Relaxed structures from a DFT study of interstitial O in amorphous In-Ga-Zn oxide (In:Ga:Zn = 2:1:3)

They can include metastable forms and reference structures, such as a clean host or a free molecule. Learned potentials proposed many of the starting structures, and made any amorphous part.

A periodic cell (Ga12In24O91Zn36, charge -1, net moment 1 μB), relaxed in HSE06:
163
Lattice="12.7144 0 0 0 12.7144 0 0 0 12.7144" pbc="T T T"
O 4.859 3.193 0.001
Zn 2.936 9.811 0.03
Zn 10.059 10.999 0.089
O 1.636 2.995 0.165
O 11.97 11.283 0.238
Zn 7.682 9.188 0.524
O 2.961 7.945 0.625
Zn 12.501 9.342 0.613
O 9.036 12.695 0.588
O 11.862 1.395 0.71
Zn 4.795 7.419 0.652
O 5.752 0.226 1.004
Zn 9.924 1.756 1.042
In 3.288 4.182 0.957
Zn 10.087 7.422 1.077
O 1.948 0.31 1.239
Ga 0.225 5.935 1.234
O 9.619 9.366 1.154
O 6.532 7.83 1.313
O 1.458 9.996 1.275
Ga 0.118 12.559 1.254
Zn 0.131 2.938 1.404
O 11.69 4.56 1.484
O 12.073 7.577 1.524
O 4.854 5.608 1.643
In 7.065 5.783 1.556
Zn 4.143 12.14 1.708
O 7.322 10.569 1.885
O 1.783 5.423 2.033
O 4.136 10.3 2.094
In 7.487 12.644 2.12
O 9.062 6.069 2.166
O 3.567 3.147 2.833
In 2.593 9.043 2.788
Zn 2.326 1.458 2.942
O 6.983 1.84 2.864
O 9.816 2.323 2.886
In 5.938 9.32 2.969
O 12.253 12.408 2.977
In 10.438 4.391 3.148
O 0.88 2.803 3.194
O 3.985 0.488 3.342
In 9.056 10.083 3.268
Ga 4.82 6.221 3.406
O 4.375 7.986 3.437
Zn 5.132 2.162 3.536
Zn 12.011 7.963 3.531
Zn 10.638 0.677 3.572
O 9.022 12.197 3.561
In 2.174 4.41 3.836
O 6.584 5.784 3.77
O 7.788 8.527 3.752
O 1.171 8.136 3.96
O 11.033 6.3 4.102
Ga 7.985 2.626 4.162
In 8.591 6.68 4.212
O 10.753 9.272 4.2
O 8.712 4.388 4.417
O 5.922 10.808 4.44
O 2.203 10.72 4.527
O 3.722 5.484 4.651
In 4.041 11.684 4.82
In 0.375 11.891 4.782
Zn 0.088 2.521 4.982
O 11.33 3.697 5.023
O 1.322 1.038 5.186
O 6.163 2.848 5.187
O 11.22 0.218 5.436
O 8.853 1.917 5.6
O 1.17 4.392 5.712
Zn 6.416 4.712 5.737
In 12.106 5.644 5.758
O 8.652 10.512 5.784
In 1.552 8.978 5.862
In 9.023 12.577 5.9
O 3.982 0.636 6.125
Zn 3.895 6.776 6.061
O 12.664 10.404 6.149
Ga 6.731 10.698 6.138
O 9.068 7.353 6.155
In 10.158 9.143 6.188
In 9.601 3.752 6.399
O 3.511 8.58 6.409
Zn 5.824 1.337 6.468
O 0.372 7.27 6.543
O 7.02 12.518 6.531
Ga 2.288 1.336 6.745
O 4.739 10.971 6.748
O 5.667 6.239 6.764
Zn 11.524 1.022 7.141
O 7.926 4.793 7.089
O 3.085 2.925 7.322
O 6.563 9.169 7.289
Ga 2.068 4.397 7.364
O 11.025 5.047 7.413
In 7.501 7.211 7.518
O 0.406 1.905 7.736
O 2.951 5.99 7.708
Ga 4.696 9.336 7.679
O 9.82 0.01 7.92
O 10.505 2.58 7.951
Ga 12.6 10.327 7.983
Ga 4.057 12.228 7.96
O 2.258 12.663 8.001
O 10.881 9.589 8.085
O 1.349 9.251 8.2
O 5.024 1.034 8.514
In 1.038 7.025 8.484
Zn 12.076 3.569 8.583
O 0.947 4.762 8.819
Zn 10.235 5.979 8.848
In 4.783 6.072 8.8
Ga 9.35 1.561 8.89
O 7.716 2.291 8.866
Zn 7.325 4.232 8.858
Zn 3.959 2.612 9.122
O 4.535 8.142 9.095
O 9.065 7.559 9.164
O 4.171 10.772 9.181
O 12.383 11.607 9.248
Zn 1.066 0.815 9.278
O 6.826 6.215 9.275
O 5.181 4.113 9.528
O 11.842 7.004 9.52
Zn 10.458 11.772 9.491
Zn 6.524 0.991 9.639
Zn 2.584 9.577 9.726
In 10.59 8.692 10.016
O 2.336 2.327 10.159
O 9.148 4.778 10.179
O 1.899 7.679 10.3
O 9.953 0.83 10.512
Zn 7.764 10.331 10.494
O 6.907 11.982 10.547
O 12.009 3.411 10.655
Zn 5.423 8.481 10.792
O 9.671 10.521 10.781
In 1.325 4.041 10.931
In 8.089 6.612 10.907
Zn 4.764 11.487 10.94
O 0.5 0.508 11.126
Zn 0.158 7.39 11.187
Zn 0.275 11.163 11.154
O 7.365 8.678 11.329
O 2.154 10.722 11.256
Zn 11.588 1.621 11.423
O 12.126 9.142 11.397
O 4.205 0.529 11.544
O 7.024 1.86 11.502
Zn 5.189 4.705 11.467
O 4.952 6.717 11.464
Zn 8.302 0.36 11.572
Zn 8.068 3.517 11.612
Zn 2.966 6.879 11.628
O 3 4.985 11.694
In 10.788 4.792 11.783
O 4.69 9.846 11.949
In 2.285 1.172 11.991
O 9.947 6.752 11.979
O 0.137 5.698 12.091
O 7.165 5.149 12.269
Ga 5.482 1.525 12.482
O 9.705 3.177 12.508

A periodic cell (Ga12In24O91Zn36, charge -1, net moment 1 μB), relaxed in HSE06:
163
Lattice="12.7144 0 0 0 12.7144 0 0 0 12.7144" pbc="T T T"
Zn 10.076 11.006 0.077
O 1.617 3.017 0.163
O 11.994 11.301 0.194
Zn 7.631 9.22 0.5
Zn 4.766 7.439 0.648
Zn 12.544 9.371 0.641
O 9.02 12.701 0.597
O 11.906 1.349 0.718
O 2.887 7.871 0.662
Zn 9.952 1.739 1.019
In 3.29 4.173 0.966
O 5.591 0.232 1.091
Zn 10.09 7.454 1.057
O 9.587 9.387 1.142
Ga 0.227 5.927 1.226
O 2.04 0.319 1.277
O 6.515 7.84 1.306
Ga 0.196 12.483 1.276
Zn 0.118 2.921 1.406
O 1.427 10.106 1.385
O 11.693 4.553 1.477
In 7.076 5.809 1.549
O 12.083 7.574 1.506
O 4.876 5.573 1.623
Zn 3.945 12.17 1.77
O 7.269 10.571 1.888
O 1.782 5.418 2.034
O 9.074 6.085 2.146
In 7.433 12.637 2.096
O 4.064 10.473 2.649
In 2.575 8.923 2.676
O 6.979 1.835 2.85
O 9.813 2.319 2.875
O 3.556 3.15 2.852
In 5.957 9.298 3.023
O 12.274 12.404 2.985
Zn 2.299 1.474 3.085
In 10.43 4.399 3.12
O 0.858 2.827 3.196
In 9.059 10.088 3.241
O 4.383 7.943 3.34
Ga 4.833 6.18 3.386
O 3.965 0.531 3.536
Zn 10.633 0.648 3.517
Zn 5.142 2.199 3.546
Zn 12.031 7.97 3.507
O 9.007 12.195 3.548
O 7.814 8.524 3.745
In 2.159 4.43 3.842
O 6.602 5.8 3.772
O 1.189 8.124 3.967
Ga 8.021 2.626 4.119
O 11.026 6.307 4.083
O 10.752 9.26 4.145
In 8.652 6.703 4.214
O 8.719 4.395 4.401
O 6.035 10.745 4.53
O 3.729 5.488 4.652
In 4.059 11.455 4.733
O 2.09 10.782 4.807
In 0.309 11.872 4.834
Zn 0.02 2.497 4.947
O 11.309 3.71 5.011
O 1.304 1.06 5.154
O 6.195 2.878 5.17
O 11.233 0.279 5.422
O 8.836 1.923 5.595
O 1.159 4.413 5.707
Zn 6.453 4.751 5.714
In 12.085 5.643 5.743
O 8.738 10.527 5.836
O 4.01 0.752 5.859
In 1.532 8.982 5.872
In 9.062 12.594 5.899
Zn 3.92 6.795 6.05
O 9.118 7.401 6.159
In 10.283 9.183 6.188
O 12.452 10.332 6.162
Ga 6.837 10.698 6.191
Zn 5.924 1.349 6.409
In 9.599 3.745 6.396
O 3.549 8.614 6.359
O 0.33 7.276 6.533
O 7.068 12.521 6.575
Ga 2.22 1.39 6.723
O 5.69 6.276 6.763
O 4.7 11.048 6.752
O 7.946 4.814 7.088
Zn 11.536 0.994 7.186
O 3.095 2.935 7.275
Ga 2.09 4.421 7.332
O 6.576 9.199 7.326
O 11.026 5.046 7.413
In 7.543 7.224 7.515
Ga 4.713 9.357 7.649
O 0.445 1.869 7.721
O 2.959 6.012 7.69
O 2.359 0.003 7.944
O 9.858 0.019 7.926
O 10.525 2.577 7.944
Ga 12.563 10.298 8.009
O 1.335 9.232 8.143
Ga 4.098 12.177 8.082
O 10.859 9.573 8.184
O 5.038 1.055 8.37
In 0.983 6.984 8.467
Zn 12.072 3.58 8.58
O 0.956 4.747 8.789
Zn 10.215 5.973 8.843
In 4.784 6.113 8.812
Ga 9.377 1.564 8.914
O 7.74 2.305 8.888
Zn 7.329 4.241 8.857
Zn 3.97 2.636 9.079
O 4.487 8.189 9.101
O 9.057 7.547 9.174
O 4.23 10.742 9.216
O 12.41 11.654 9.207
Zn 1.114 0.798 9.273
O 6.822 6.224 9.262
O 5.176 4.128 9.507
O 11.83 6.968 9.544
Zn 10.452 11.734 9.492
Zn 6.538 0.94 9.554
Zn 2.607 9.426 9.646
O 2.355 2.348 10.13
In 10.576 8.648 10.098
O 9.143 4.778 10.188
O 1.891 7.602 10.268
O 7.227 12.063 10.345
O 10.045 0.85 10.512
Zn 7.774 10.325 10.459
O 12.02 3.401 10.648
Zn 5.38 8.552 10.838
O 9.71 10.497 10.816
In 1.326 4.055 10.916
In 8.062 6.615 10.906
O 0.586 0.498 11.129
O 2.179 10.668 11.096
Zn 0.306 11.16 11.11
Zn 4.251 11.362 11.088
Zn 0.167 7.374 11.199
O 7.355 8.694 11.307
Zn 11.667 1.591 11.427
O 4.938 6.735 11.439
O 12.177 9.129 11.415
Zn 8.378 0.382 11.539
O 4.187 0.517 11.468
O 7.015 1.827 11.53
Zn 5.165 4.69 11.462
Zn 8.037 3.495 11.644
Zn 2.957 6.855 11.64
O 3.01 4.965 11.691
In 10.774 4.79 11.763
In 2.322 1.25 12.004
O 9.946 6.784 11.953
O 0.134 5.677 12.084
O 4.69 9.822 12.121
O 7.14 5.145 12.262
Ga 5.467 1.465 12.471
O 9.687 3.203 12.54
O 4.788 3.127 12.665
Zn 2.761 9.723 12.675

A periodic cell (Ga12In24O91Zn36, charge -2), relaxed in r2SCAN:
163
Lattice="12.7144 0 0 0 12.7144 0 0 0 12.7144" pbc="T T T"
Zn 10.063 11 0.102
O 1.61 3.037 0.168
O 11.976 11.303 0.173
Zn 7.675 9.203 0.514
Zn 12.544 9.378 0.63
O 9.037 12.691 0.615
O 11.907 1.343 0.713
Zn 4.762 7.458 0.669
O 2.903 7.934 0.653
O 5.671 0.181 1.004
Zn 9.956 1.722 1.019
In 3.29 4.182 0.972
Zn 10.091 7.452 1.075
O 2.027 0.318 1.232
Ga 0.24 5.943 1.227
O 9.618 9.374 1.169
O 6.519 7.838 1.305
Ga 0.206 12.458 1.263
Zn 0.109 2.911 1.403
O 11.691 4.563 1.435
O 1.407 10.157 1.378
O 12.088 7.588 1.501
O 4.853 5.6 1.631
In 7.061 5.783 1.554
Zn 3.986 12.176 1.671
O 7.314 10.556 1.878
O 1.788 5.444 2.047
O 9.073 6.074 2.135
In 7.436 12.632 2.123
O 4.1 10.476 2.557
In 2.565 9.005 2.716
O 6.958 1.852 2.844
O 9.82 2.313 2.869
O 3.546 3.17 2.861
Zn 2.29 1.473 3.047
In 5.947 9.324 3.009
O 12.276 12.398 2.976
In 10.434 4.377 3.108
O 0.83 2.819 3.2
O 3.966 0.534 3.345
In 9.044 10.093 3.301
Ga 4.815 6.199 3.407
O 4.369 7.965 3.386
Zn 10.66 0.673 3.52
Zn 5.11 2.164 3.543
Zn 12.031 7.965 3.502
O 9.028 12.223 3.563
O 6.581 5.777 3.781
O 7.785 8.509 3.77
In 2.139 4.426 3.857
O 1.184 8.104 3.966
Ga 7.972 2.634 4.145
O 11.034 6.293 4.053
In 8.637 6.679 4.217
O 10.764 9.246 4.157
O 8.714 4.392 4.403
O 6.1 10.873 4.434
O 3.725 5.474 4.674
O 2.133 10.754 4.716
In 4.089 11.598 4.688
In 0.342 11.88 4.827
Zn 0.029 2.481 4.999
O 11.311 3.696 5.018
O 1.341 1.065 5.141
O 6.157 2.86 5.18
O 11.25 0.29 5.424
O 8.826 1.926 5.596
O 1.149 4.404 5.732
Zn 6.388 4.728 5.736
In 12.074 5.642 5.744
O 8.727 10.506 5.789
In 1.532 8.989 5.872
In 9.053 12.588 5.893
O 4.019 0.593 6.075
Zn 3.892 6.775 6.067
O 9.15 7.356 6.163
In 10.285 9.161 6.205
O 12.474 10.348 6.163
Ga 6.792 10.704 6.165
Zn 5.853 1.326 6.441
In 9.588 3.745 6.408
O 3.514 8.57 6.422
O 0.281 7.305 6.536
O 7.065 12.524 6.599
Ga 2.342 1.331 6.685
O 4.786 10.94 6.667
O 5.659 6.251 6.776
O 7.91 4.805 7.089
Zn 11.545 0.993 7.199
O 3.121 2.925 7.281
O 6.599 9.155 7.293
Ga 2.075 4.378 7.366
O 11.021 5.041 7.426
In 7.547 7.192 7.514
O 0.42 1.922 7.722
O 2.937 5.993 7.712
Ga 4.728 9.343 7.665
O 9.859 0.002 7.925
Ga 4.09 12.225 7.862
O 10.502 2.572 7.956
Ga 12.556 10.32 8.017
O 2.278 12.673 7.959
O 1.317 9.238 8.155
O 10.849 9.58 8.198
O 5.041 1.047 8.46
In 0.989 6.992 8.464
Zn 12.065 3.556 8.591
Zn 7.262 4.213 8.848
O 0.932 4.75 8.806
In 4.762 6.11 8.848
Ga 9.357 1.546 8.915
O 7.726 2.305 8.883
Zn 10.23 5.951 8.871
Zn 3.98 2.599 9.105
O 4.517 8.193 9.13
O 4.182 10.778 9.096
Zn 1.097 0.817 9.249
O 9.06 7.521 9.173
O 12.374 11.669 9.215
O 6.818 6.19 9.271
O 5.177 4.108 9.526
Zn 10.417 11.712 9.504
Zn 6.532 0.935 9.59
O 11.84 6.96 9.565
Zn 2.607 9.477 9.627
O 2.344 2.37 10.125
In 10.569 8.63 10.127
O 9.162 4.769 10.217
O 1.926 7.63 10.262
O 7.27 12.062 10.341
O 10.036 0.844 10.52
Zn 7.749 10.32 10.511
O 12.011 3.403 10.666
O 9.702 10.481 10.847
In 1.325 4.079 10.92
In 8.057 6.604 10.916
Zn 5.38 8.572 10.865
Zn 4.242 11.41 10.957
O 0.565 0.514 11.105
O 2.177 10.709 11.089
Zn 0.296 11.18 11.097
Zn 0.209 7.398 11.203
O 7.365 8.677 11.332
Zn 11.653 1.592 11.424
O 12.207 9.144 11.403
O 4.192 0.54 11.455
O 7.036 1.833 11.509
Zn 5.181 4.691 11.476
O 4.959 6.746 11.453
Zn 8.385 0.373 11.568
Zn 8.065 3.493 11.585
O 3.033 4.989 11.691
Zn 2.969 6.886 11.654
In 10.788 4.796 11.804
In 2.311 1.254 11.987
O 9.959 6.817 11.955
O 0.166 5.703 12.081
O 4.703 9.909 12.062
O 7.134 5.121 12.26
Ga 5.486 1.472 12.454
O 9.672 3.201 12.565
O 4.809 3.133 12.684
Zn 2.794 9.797 12.683

A periodic cell (Ga12In24O91Zn36, charge -2), relaxed in HSE06:
163
Lattice="12.7144 0 0 0 12.7144 0 0 0 12.7144" pbc="T T T"
Zn 10.079 10.992 0.084
O 1.613 3.035 0.17
O 11.991 11.306 0.176
Zn 7.651 9.207 0.515
Zn 12.556 9.371 0.625
O 9.044 12.692 0.605
O 11.908 1.352 0.712
Zn 4.758 7.439 0.675
O 2.899 7.913 0.657
O 5.687 0.204 1.016
Zn 9.962 1.733 1.028
In 3.291 4.183 0.967
Zn 10.097 7.449 1.07
O 2.007 0.322 1.233
Ga 0.228 5.932 1.233
O 9.602 9.377 1.157
O 6.512 7.842 1.316
Ga 0.19 12.474 1.273
Zn 0.117 2.917 1.417
O 1.42 10.128 1.375
O 11.692 4.556 1.478
O 12.087 7.578 1.513
O 4.87 5.586 1.637
In 7.069 5.808 1.551
Zn 4.023 12.166 1.691
O 7.299 10.564 1.885
O 1.78 5.428 2.043
In 7.457 12.633 2.106
O 9.065 6.085 2.155
O 4.097 10.462 2.563
In 2.577 8.982 2.694
O 6.983 1.836 2.849
O 3.561 3.172 2.846
O 9.833 2.316 2.877
Zn 2.309 1.471 3.014
In 5.946 9.328 3.021
O 12.28 12.402 2.988
In 10.437 4.383 3.134
O 0.862 2.817 3.206
In 9.042 10.089 3.268
O 3.973 0.528 3.356
Ga 4.829 6.198 3.401
O 4.38 7.959 3.368
Zn 10.65 0.66 3.548
Zn 5.128 2.158 3.529
Zn 12.033 7.966 3.515
O 9.023 12.2 3.555
In 2.162 4.423 3.844
O 6.593 5.789 3.779
O 7.79 8.521 3.761
O 1.188 8.149 3.961
Ga 7.989 2.624 4.143
O 11.039 6.293 4.079
In 8.626 6.691 4.212
O 10.733 9.236 4.158
O 8.716 4.386 4.403
O 6.069 10.847 4.458
O 3.724 5.486 4.655
In 4.085 11.595 4.701
O 2.142 10.786 4.754
In 0.349 11.892 4.833
Zn 0.074 2.522 5.01
O 11.319 3.701 5.024
O 1.333 1.064 5.169
O 6.171 2.855 5.173
O 11.238 0.263 5.439
O 8.844 1.918 5.589
O 1.163 4.395 5.716
Zn 6.421 4.726 5.728
In 12.087 5.637 5.749
O 8.707 10.52 5.813
In 1.544 9.001 5.866
In 9.047 12.586 5.908
O 4.034 0.589 6.075
Zn 3.893 6.767 6.073
O 12.497 10.35 6.144
O 9.104 7.367 6.155
In 10.233 9.161 6.181
Ga 6.779 10.709 6.177
Zn 5.857 1.325 6.436
In 9.593 3.746 6.398
O 3.513 8.567 6.425
O 0.353 7.264 6.518
O 7.064 12.526 6.598
Ga 2.374 1.323 6.671
O 4.784 10.945 6.686
O 5.673 6.251 6.772
O 7.925 4.797 7.086
Zn 11.527 1.012 7.19
O 3.108 2.921 7.286
O 6.591 9.162 7.312
Ga 2.071 4.378 7.362
O 11.018 5.05 7.413
In 7.531 7.21 7.519
O 0.389 1.94 7.74
O 2.953 5.973 7.711
Ga 4.718 9.341 7.67
O 9.845 0.02 7.931
Ga 4.088 12.222 7.876
O 10.483 2.592 7.953
Ga 12.545 10.307 7.989
O 2.287 12.696 7.962
O 1.301 9.225 8.145
O 10.85 9.55 8.14
O 5.03 1.039 8.479
In 0.997 6.988 8.457
Zn 12.065 3.56 8.586
O 0.94 4.756 8.805
In 4.78 6.106 8.82
Ga 9.354 1.563 8.916
O 7.723 2.306 8.898
Zn 7.303 4.229 8.855
Zn 10.223 5.961 8.859
Zn 3.984 2.613 9.102
O 4.518 8.175 9.123
O 4.158 10.766 9.096
Zn 1.124 0.871 9.244
O 9.062 7.538 9.18
O 12.36 11.622 9.217
O 6.826 6.209 9.269
O 5.175 4.131 9.526
O 11.836 6.974 9.536
Zn 10.426 11.752 9.513
Zn 6.543 0.92 9.58
Zn 2.58 9.47 9.62
O 2.352 2.384 10.143
In 10.588 8.656 10.073
O 9.149 4.775 10.202
O 1.901 7.617 10.26
O 7.261 12.053 10.354
O 10.032 0.859 10.517
Zn 7.772 10.311 10.483
O 12.013 3.416 10.665
O 9.711 10.481 10.818
In 1.32 4.079 10.926
In 8.069 6.61 10.911
Zn 5.379 8.559 10.861
Zn 4.212 11.399 10.957
O 0.567 0.523 11.085
O 2.165 10.688 11.09
Zn 0.299 11.187 11.09
Zn 0.177 7.376 11.188
O 7.363 8.678 11.327
Zn 11.657 1.6 11.422
O 12.171 9.12 11.414
O 4.161 0.523 11.504
O 7.024 1.836 11.522
Zn 5.169 4.703 11.473
O 4.947 6.745 11.47
Zn 8.375 0.383 11.564
Zn 8.047 3.498 11.63
Zn 2.964 6.886 11.643
O 3.009 4.99 11.703
In 10.774 4.787 11.789
In 2.292 1.256 11.997
O 9.944 6.768 11.974
O 0.139 5.69 12.091
O 4.69 9.897 12.052
O 7.143 5.143 12.268
Ga 5.472 1.475 12.455
O 9.68 3.201 12.556
O 4.802 3.139 12.676
Zn 2.793 9.774 12.679

A periodic cell (Ga12In24O90Zn36), relaxed in r2SCAN:
162
Lattice="12.7144 0 0 0 12.7144 0 0 0 12.7144" pbc="T T T"
Zn 10.086 10.998 0.109
O 1.636 3.006 0.182
O 12.005 11.278 0.228
Zn 7.693 9.206 0.508
Zn 4.791 7.414 0.619
O 9.033 12.7 0.617
O 11.895 1.333 0.735
O 2.923 7.874 0.672
Zn 12.546 9.349 0.68
Zn 9.943 1.742 1.019
In 3.314 4.137 1.021
O 5.625 0.209 1.077
Zn 10.1 7.415 1.08
O 9.646 9.351 1.159
O 2.107 0.316 1.289
Ga 0.27 5.896 1.252
O 6.536 7.816 1.28
Ga 0.258 12.473 1.253
Zn 0.147 2.883 1.419
O 1.447 10.102 1.384
O 11.716 4.519 1.461
O 12.105 7.54 1.514
O 4.867 5.569 1.632
In 7.081 5.765 1.574
Zn 3.978 12.19 1.8
O 7.34 10.539 1.905
O 1.807 5.375 2.086
O 9.096 6.028 2.14
In 7.443 12.606 2.132
O 4.127 10.431 2.581
In 2.577 8.901 2.701
O 6.955 1.78 2.933
O 9.791 2.291 2.908
O 3.587 3.101 2.933
In 6.01 9.223 2.993
O 12.352 12.427 2.983
Zn 2.354 1.441 3.141
In 10.44 4.38 3.108
O 0.857 2.745 3.221
In 9.124 10.04 3.293
Zn 10.683 0.609 3.396
Ga 4.819 6.148 3.41
O 4.393 7.924 3.404
Zn 12.07 7.922 3.509
O 9.082 12.181 3.563
O 3.98 0.46 3.664
Zn 5.146 2.12 3.726
O 7.867 8.457 3.726
O 6.599 5.766 3.786
In 2.158 4.379 3.915
O 1.225 8.002 3.999
Ga 8.04 2.613 4.135
O 11.013 6.288 4.078
In 8.673 6.644 4.246
O 10.868 9.259 4.168
O 8.735 4.37 4.424
O 6.11 10.671 4.516
In 4.088 11.289 4.631
O 3.744 5.473 4.717
O 2.078 10.679 4.657
Zn 12.557 2.289 4.831
In 0.377 11.879 4.838
O 11.311 3.684 5.028
O 1.364 1.069 5.252
O 6.217 2.878 5.278
O 11.324 0.445 5.375
O 8.731 1.903 5.703
Zn 6.389 4.774 5.748
O 1.162 4.5 5.757
In 12.077 5.638 5.753
O 8.843 10.451 5.769
In 9.171 12.538 5.832
In 1.515 8.965 5.878
Zn 3.952 6.899 6.021
O 9.153 7.374 6.194
In 10.411 9.104 6.226
O 12.49 10.409 6.214
Ga 6.952 10.678 6.152
O 3.582 8.729 6.326
In 9.59 3.766 6.425
O 0.128 7.393 6.571
O 4.614 11.247 6.648
O 7.198 12.463 6.592
Zn 6.701 1.615 6.759
O 5.678 6.332 6.765
Ga 1.914 1.552 6.931
O 7.912 4.819 7.111
Zn 11.495 1.02 7.229
O 3.065 2.952 7.245
Ga 2.127 4.505 7.343
O 6.553 9.275 7.328
O 11.03 5.045 7.452
In 7.531 7.264 7.517
Ga 4.698 9.526 7.644
O 2.94 6.123 7.682
O 2.354 0.078 7.939
O 0.34 1.876 7.915
O 9.913 12.689 7.902
O 10.467 2.59 7.986
Ga 4.122 12.322 8.047
Ga 12.611 10.322 8.064
O 1.367 9.226 8.159
O 10.903 9.597 8.244
O 5.079 1.161 8.319
In 0.911 6.999 8.48
O 7.633 2.192 8.612
Zn 12.022 3.618 8.643
O 0.963 4.755 8.803
Ga 9.312 1.507 8.878
Zn 7.275 4.261 8.872
Zn 10.174 5.967 8.856
In 4.742 6.207 8.863
Zn 3.981 2.667 9.069
O 4.44 8.313 9.103
O 4.311 10.86 9.138
O 9.055 7.544 9.187
O 6.782 6.302 9.262
O 12.455 11.68 9.268
Zn 1.096 0.668 9.381
O 5.194 4.157 9.491
Zn 10.466 11.704 9.502
Zn 6.444 0.938 9.643
O 11.797 6.923 9.611
Zn 2.659 9.349 9.663
O 2.369 2.336 10.121
In 10.567 8.633 10.15
O 9.027 4.721 10.169
O 1.883 7.56 10.28
O 7.279 12.087 10.33
O 10.032 0.868 10.491
Zn 7.763 10.342 10.5
O 12.01 3.39 10.687
Zn 5.395 8.586 10.839
In 1.345 4.053 10.927
In 8.027 6.614 10.919
O 9.719 10.507 10.855
Zn 4.278 11.364 11.044
O 2.227 10.64 11.063
O 0.62 0.461 11.246
Zn 0.178 7.364 11.245
Zn 0.339 11.097 11.166
O 7.371 8.702 11.326
O 4.269 0.529 11.389
Zn 11.682 1.564 11.434
O 4.915 6.755 11.368
O 12.207 9.127 11.436
O 7.036 1.845 11.459
Zn 5.147 4.68 11.465
Zn 8.408 0.376 11.558
Zn 8.03 3.53 11.626
O 3.05 4.949 11.725
Zn 2.931 6.839 11.679
In 10.793 4.779 11.825
In 2.409 1.264 12.014
O 9.938 6.759 11.959
O 0.179 5.662 12.106
O 4.724 9.857 12.117
O 7.082 5.142 12.265
Ga 5.514 1.453 12.469
O 9.636 3.233 12.602
O 4.79 3.092 12.667
Zn 2.811 9.746 12.696
